Relaxed point defects in Mo3Te4Li2 (P-1)

Each is one defect in a periodic cell, named by the atoms that it adds and removes. Nearby atoms may have rearranged, and its site needn't be the most stable one. Unless it was free, the lattice is the bulk crystal's, which may come from another functional.

One Te vacancy (Li16Mo24Te31), relaxed in r2SCAN+rVV10:
71
Lattice="5.8496 6.6804 7.4401 7.354 7.4641 -7.4313 7.2383 22.8825 -21.8737" pbc="T T T"
Mo 14.305 29.463 -23.633
Li 10.782 26.203 -21.868
Mo 13.322 28.229 -21.526
Mo 9.01 22.467 -21.278
Mo 15.587 29.526 -21.257
Te 11.766 21.636 -20.495
Te 9.25 24.814 -19.793
Te 15.773 31.858 -19.778
Te 8.043 21.068 -18.995
Te 14.598 28.125 -19.002
Li 12.246 26.489 -18.836
Li 18.894 33.687 -18.74
Li 10.559 22.506 -18.234
Li 8.863 18.417 -17.706
Te 13.094 24.021 -17.568
Te 11.963 20.289 -16.718
Mo 13.583 29.101 -16.204
Te 9.343 23.454 -16.002
Te 16.015 30.594 -15.972
Te 14.903 26.852 -15.379
Te 8.198 19.732 -15.316
Mo 12.14 22.634 -15.251
Mo 14.388 24.011 -14.977
Mo 7.688 16.914 -14.927
Li 10.568 18.676 -14.649
Mo 9.036 14.767 -14.051
Mo 12.613 27.783 -14.114
Te 12.086 24.937 -13.715
Te 11.033 21.233 -13.082
Mo 6.771 15.667 -12.933
Mo 13.423 22.701 -12.878
Te 9.184 17.118 -12.574
Te 8.095 13.368 -11.772
Li 12.359 18.906 -11.521
Li 10.558 14.9 -11.088
Li 9.859 22.121 -10.779
Li 8.137 18.046 -10.278
Te 12.316 23.64 -10.068
Te 11.21 19.909 -9.298
Mo 7.031 14.293 -9.017
Mo 13.615 21.374 -8.991
Te 9.415 15.764 -8.797
Te 8.419 12.067 -8.132
Mo 7.87 9.236 -7.727
Mo 11.421 22.269 -7.748
Li 9.867 18.34 -7.226
Mo 6.068 12.993 -6.912
Mo 12.649 20.066 -6.892
Mo 8.307 14.371 -6.632
Te 5.558 10.16 -6.478
Te 12.15 17.229 -6.474
Te 4.505 6.47 -5.834
Te 11.089 13.526 -5.821
Mo 6.903 7.923 -5.635
Te 8.471 16.705 -5.149
Te 7.348 12.99 -4.349
Li 11.587 18.574 -4.118
Li 9.865 14.438 -3.555
Li 1.523 3.382 -3.143
Li 8.169 10.375 -3.106
Te 5.812 8.845 -2.848
Te 12.416 15.94 -2.84
Te 11.309 12.211 -2.08
Te 4.669 5.111 -2.029
Te 8.654 15.386 -1.33
Te 7.604 11.679 -0.714
Mo 4.828 7.468 -0.568
Mo 11.464 14.544 -0.572
Mo 7.094 8.842 -0.293
Li 9.907 10.619 0.018
Mo 6.116 7.536 1.826
